Relaxed structures: Pnma PtSi(011) on I4/m Nb5Te4(110)

4 cells of PtSi(011) on 6 of Nb5Te4(110), with [11-1] along [1-13]; the film is strained by +3.1% and +0.6% in the plane and −1.4% along its normal. The learned potential PET-MAD placed the film on the substrate, for up to three pairs of terminations. DFT then relaxed up to 6 Å on each side of the interface, with the rest of the substrate held and the rest of the film rigid, and the same atoms of each slab alone.

The interface (60 Nb, 64 Pt, 64 Si and 48 Te atoms), relaxed in r2SCAN+rVV10:
236
Lattice="5.527 7.309 0 -16.5809 7.309 0 0 0 38.4" pbc="T T F"
Te -1.842 1.659 6.697
Te -14.739 8.968 6.697
Te -11.054 8.968 6.697
Te -7.369 8.968 6.697
Te -3.685 8.968 6.697
Te 0 8.968 6.697
Nb -12.898 6.927 7.395
Nb -9.214 6.927 7.395
Nb -5.529 6.927 7.395
Nb -1.844 6.927 7.395
Nb 1.84 6.927 7.395
Nb -11.056 14.236 7.395
Te -7.37 4.812 7.46
Te -3.686 4.812 7.46
Te -0.001 4.812 7.46
Te -12.897 12.121 7.46
Te -9.213 12.121 7.46
Te -5.528 12.121 7.46
Nb -3.685 2.356 8.817
Nb 0 2.356 8.817
Nb -12.897 9.665 8.817
Nb -9.212 9.665 8.817
Nb -5.527 9.665 8.817
Nb -1.843 9.665 8.817
Nb -14.739 7.412 9.339
Nb -11.054 7.412 9.339
Nb -7.369 7.412 9.339
Nb -3.685 7.412 9.339
Nb 0 7.412 9.339
Nb 3.685 7.412 9.339
Nb -9.21 5.101 9.673
Nb -5.526 5.101 9.673
Nb -1.841 5.101 9.673
Nb 1.843 5.101 9.673
Nb -11.053 12.41 9.673
Nb -7.368 12.41 9.673
Te -5.527 2.594 10.976
Te -1.842 2.594 10.976
Te 1.843 2.594 10.976
Te -11.054 9.903 10.976
Te -7.369 9.903 10.976
Te -3.684 9.903 10.976
Nb 0 0.502 11.481
Nb -12.896 7.811 11.481
Nb -9.212 7.811 11.481
Nb -5.527 7.811 11.481
Nb -1.842 7.811 11.481
Nb 1.842 7.811 11.481
Te -11.054 5.667 11.761
Te -7.369 5.667 11.761
Te -3.685 5.667 11.761
Te 0 5.667 11.761
Te 3.685 5.667 11.761
Te -9.212 12.976 11.761
Te -3.685 1.642 14.012
Te 0 1.642 14.012
Te -12.896 8.951 14.012
Te -9.212 8.951 14.012
Te -5.527 8.951 14.012
Te -1.842 8.95 14.012
Nb -14.739 6.807 14.292
Nb -11.054 6.807 14.292
Nb -7.369 6.807 14.292
Nb -3.685 6.807 14.292
Nb 0 6.807 14.292
Nb 3.685 6.807 14.292
Te 1.834 4.733 14.838
Te -5.511 4.754 14.819
Te -7.371 12.001 14.759
Te -1.811 4.749 14.937
Te -9.198 4.762 14.941
Te -11.079 12.045 14.913
Nb -3.651 9.501 16.038
Nb -1.774 2.17 16.145
Nb -14.752 9.534 16.084
Nb -11.031 9.481 16.075
Nb -7.442 9.51 16.075
Nb 0.034 9.556 16.06
Nb 1.81 7.269 16.449
Nb -12.939 7.255 16.482
Nb -1.826 7.302 16.522
Nb -10.985 14.585 16.48
Nb -9.216 7.267 16.558
Nb -5.515 7.287 16.567
Nb -9.121 12.248 16.929
Nb 3.582 5.028 17.023
Nb -11.205 5.053 16.952
Nb -7.24 5.085 17.014
Nb -3.728 5.12 16.987
Nb 0.09 4.994 17.05
Te -5.551 9.815 18.136
Te -12.894 9.84 18.24
Te -1.835 9.801 18.178
Te -3.695 2.642 18.275
Te -9.257 9.646 18.321
Te 0.057 2.409 18.413
Nb 3.539 7.771 18.547
Nb 0.143 7.786 18.642
Nb -14.487 7.644 18.727
Nb -11.329 7.588 18.734
Te -9.221 5.528 18.931
Te -11.023 12.995 18.907
Te -1.852 5.74 19.04
Nb -7.255 7.723 19.039
Te -5.455 5.583 19.144
Te 1.858 5.659 19.1
Nb -3.769 7.903 19.119
Te -7.43 12.535 19.08
Si -4.335 3.068 21.026
Si -12.638 7.062 21.004
Si -5.596 8.509 21.05
Si -2.032 8.583 20.979
Si -0.627 3.162 21.112
Si -8.876 7.031 21.131
Si -10.299 12.383 21.33
Si 2.621 4.843 21.38
Pt 0.257 8.233 21.736
Pt -3.807 10.041 21.827
Pt -2.462 4.527 21.919
Pt -6.629 6.414 21.923
Pt -10.757 8.331 21.867
Pt -7.947 12.052 21.877
Pt -2.441 1.675 21.98
Pt 1.677 2.731 21.987
Pt 4.391 6.459 22.015
Pt -14.841 7.226 22.049
Pt -3.817 7.125 22.138
Pt -7.854 9.055 22.082
Pt -6.553 3.453 22.153
Pt 0.328 5.244 22.249
Pt -10.682 5.487 22.168
Pt -12.055 10.897 22.208
Si -6.053 10.598 22.712
Si -0.145 1.253 22.826
Si -8.422 4.876 22.753
Si -4.772 5.01 22.826
Si -1.488 6.714 22.782
Si 2.065 6.931 22.823
Si -9.702 10.374 22.816
Si -13.01 8.754 22.903
Si -0.245 9.193 23.95
Si -2.501 3.504 24.046
Si -10.758 7.172 24.007
Si -7.126 7.363 24.03
Si -3.872 9.011 23.978
Si -8.496 12.851 24.049
Si 1.116 3.719 24.1
Si -12.169 12.657 24.121
Pt 2.024 8.754 24.845
Pt -0.729 5.054 24.929
Pt -4.841 6.95 24.89
Pt -8.956 8.694 24.86
Pt -2.089 10.496 24.894
Pt -13.158 10.576 24.905
Pt -6.223 12.424 24.907
Pt -10.347 14.173 24.873
Pt -1.984 7.614 25.028
Pt -6.126 9.553 24.998
Pt -0.627 2.119 25.077
Pt -4.77 4.037 25.087
Pt -8.876 5.768 25.06
Pt 2.128 5.883 25.108
Pt -13.036 7.695 25.1
Pt -10.249 11.245 25.072
Si -6.603 5.38 25.916
Si -2.979 5.542 25.925
Si 0.28 7.225 25.923
Si 3.94 7.368 25.931
Si -14.908 9.018 25.933
Si -11.226 9.184 25.928
Si -7.965 10.863 25.916
Si -4.337 11.01 25.913
Si -0.696 4.036 27.049
Si -8.986 7.691 27.049
Si -2.078 9.518 27.049
Si -10.368 13.172 27.049
Si -3.94 2.334 27.057
Si 2.969 4.161 27.057
Si -12.23 5.988 27.057
Si -5.322 7.815 27.057
Pt -1.665 1.941 27.91
Pt -5.801 3.686 27.899
Pt 1.108 5.514 27.899
Pt -9.955 5.595 27.91
Pt -14.091 7.341 27.899
Pt -3.047 7.423 27.91
Pt -7.182 9.168 27.899
Pt -11.337 11.077 27.91
Pt 1.213 2.646 28.119
Pt -2.938 4.502 28.118
Pt -7.078 6.301 28.119
Pt 3.971 6.329 28.118
Pt -0.169 8.128 28.119
Pt -11.229 8.156 28.118
Pt -4.32 9.984 28.118
Pt -8.459 11.783 28.119
Si 0.221 0.565 28.955
Si -8.07 4.219 28.955
Si -4.792 5.834 28.957
Si -1.161 6.047 28.955
Si 2.117 7.661 28.957
Si -13.082 9.488 28.957
Si -9.452 9.701 28.955
Si -6.174 11.316 28.957
Si -5.86 2.629 30.163
Si -2.229 2.828 30.172
Si 1.048 4.457 30.163
Si -14.151 6.284 30.163
Si -10.52 6.482 30.172
Si -7.242 8.111 30.163
Si -3.611 8.309 30.172
Si -11.901 11.964 30.172
Pt 0.072 2.312 30.856
Pt -4.101 4.22 30.855
Pt -8.218 5.967 30.856
Pt 2.808 6.047 30.855
Pt -1.31 7.794 30.856
Pt -12.392 7.875 30.855
Pt -5.483 9.702 30.855
Pt -9.6 11.449 30.856
Pt -1.239 4.938 31.063
Pt -5.378 6.757 31.07
Pt -9.529 8.592 31.063
Pt 1.531 8.584 31.07
Pt -13.668 10.412 31.07
Pt -2.621 10.42 31.063
Pt -6.759 12.239 31.07
Pt -10.911 14.074 31.063
Si -1.707 0.851 31.842
Si -9.997 4.505 31.842
Si -6.347 4.621 31.824
Si -3.089 6.332 31.842
Si 0.562 6.449 31.824
Si -14.638 8.276 31.824
Si -11.379 9.987 31.842
Si -7.729 10.103 31.824

The strained slab of Pnma PtSi(011) alone (64 Pt and 64 Si atoms), relaxed in r2SCAN+rVV10:
128
Lattice="5.527 7.309 0 -16.5809 7.309 0 0 0 24" pbc="T T F"
Si -0.49 3.259 6.53
Si -8.78 6.913 6.53
Si -1.872 8.74 6.53
Si -10.162 12.395 6.53
Si -4.144 3.065 6.557
Si 2.765 4.893 6.557
Si -12.435 6.72 6.557
Si -5.526 8.547 6.557
Pt 1.787 2.806 7.484
Pt -2.333 4.591 7.479
Pt 4.576 6.419 7.479
Pt -6.503 6.461 7.484
Pt -10.623 8.246 7.479
Pt 0.405 8.288 7.484
Pt -3.715 10.073 7.479
Pt -7.885 11.942 7.484
Pt -2.329 1.738 7.66
Pt -6.439 3.49 7.669
Pt 0.469 5.317 7.669
Pt -10.62 5.393 7.66
Pt -14.73 7.144 7.669
Pt -3.711 7.22 7.66
Pt -7.821 8.971 7.669
Pt -12.001 10.874 7.66
Si -0.013 1.259 8.268
Si -8.304 4.914 8.268
Si -4.648 5.058 8.266
Si -1.395 6.741 8.268
Si 2.261 6.885 8.266
Si -12.938 8.712 8.266
Si -9.685 10.396 8.268
Si -6.029 10.54 8.266
Si -2.464 3.465 9.536
Si 1.145 3.732 9.544
Si -10.755 7.119 9.536
Si -7.146 7.386 9.544
Si -3.846 8.947 9.536
Si -0.237 9.214 9.544
Si -12.137 12.601 9.536
Si -8.527 12.868 9.544
Pt -0.711 5.019 10.401
Pt -4.873 6.913 10.399
Pt -9.001 8.673 10.401
Pt 2.036 8.74 10.399
Pt -2.093 10.501 10.401
Pt -13.164 10.568 10.399
Pt -6.255 12.395 10.399
Pt -10.383 14.155 10.401
Pt -0.596 2.098 10.566
Pt -4.756 4.043 10.555
Pt -8.886 5.752 10.566
Pt 2.152 5.87 10.555
Pt -1.978 7.58 10.566
Pt -13.047 7.698 10.555
Pt -6.138 9.525 10.555
Pt -10.268 11.234 10.566
Si -6.611 5.362 11.415
Si -2.965 5.513 11.421
Si 0.298 7.189 11.415
Si 3.944 7.34 11.421
Si -14.901 9.017 11.415
Si -11.255 9.167 11.421
Si -7.992 10.844 11.415
Si -4.346 10.995 11.421
Si -0.71 4.008 12.546
Si -9.001 7.663 12.546
Si -2.092 9.49 12.546
Si -10.383 13.144 12.546
Si -3.955 2.306 12.554
Si 2.954 4.133 12.554
Si -12.245 5.96 12.554
Si -5.336 7.787 12.554
Pt -1.679 1.913 13.407
Pt -5.815 3.658 13.396
Pt 1.094 5.485 13.396
Pt -9.97 5.567 13.407
Pt -14.106 7.313 13.396
Pt -3.061 7.394 13.407
Pt -7.197 9.14 13.396
Pt -11.351 11.049 13.407
Pt 1.198 2.618 13.616
Pt -2.953 4.474 13.615
Pt -7.092 6.273 13.616
Pt 3.956 6.301 13.615
Pt -11.243 8.128 13.615
Pt -0.183 8.1 13.616
Pt -4.334 9.956 13.615
Pt -8.474 11.754 13.616
Si 0.206 0.537 14.452
Si -8.084 4.191 14.452
Si -4.806 5.806 14.454
Si -1.176 6.018 14.452
Si 2.102 7.633 14.454
Si -13.097 9.46 14.454
Si -9.466 9.673 14.452
Si -6.188 11.287 14.454
Si -5.875 2.601 15.66
Si -2.244 2.799 15.668
Si 1.034 4.428 15.66
Si -14.165 6.256 15.66
Si -10.534 6.454 15.668
Si -7.256 8.083 15.66
Si -3.625 8.281 15.668
Si -11.916 11.936 15.668
Pt 0.058 2.284 16.353
Pt -4.116 4.192 16.352
Pt -8.233 5.939 16.353
Pt 2.793 6.019 16.352
Pt -12.406 7.847 16.352
Pt -1.324 7.766 16.353
Pt -5.497 9.674 16.352
Pt -9.614 11.42 16.353
Pt -1.253 4.91 16.56
Pt -5.392 6.729 16.567
Pt -9.544 8.564 16.56
Pt 1.517 8.556 16.567
Pt -13.683 10.383 16.567
Pt -2.635 10.392 16.56
Pt -6.774 12.211 16.567
Pt -10.925 14.046 16.56
Si -1.721 0.822 17.339
Si -10.012 4.477 17.339
Si -6.362 4.593 17.321
Si -3.103 6.304 17.339
Si 0.547 6.42 17.321
Si -14.652 8.248 17.321
Si -11.394 9.959 17.339
Si -7.743 10.075 17.321
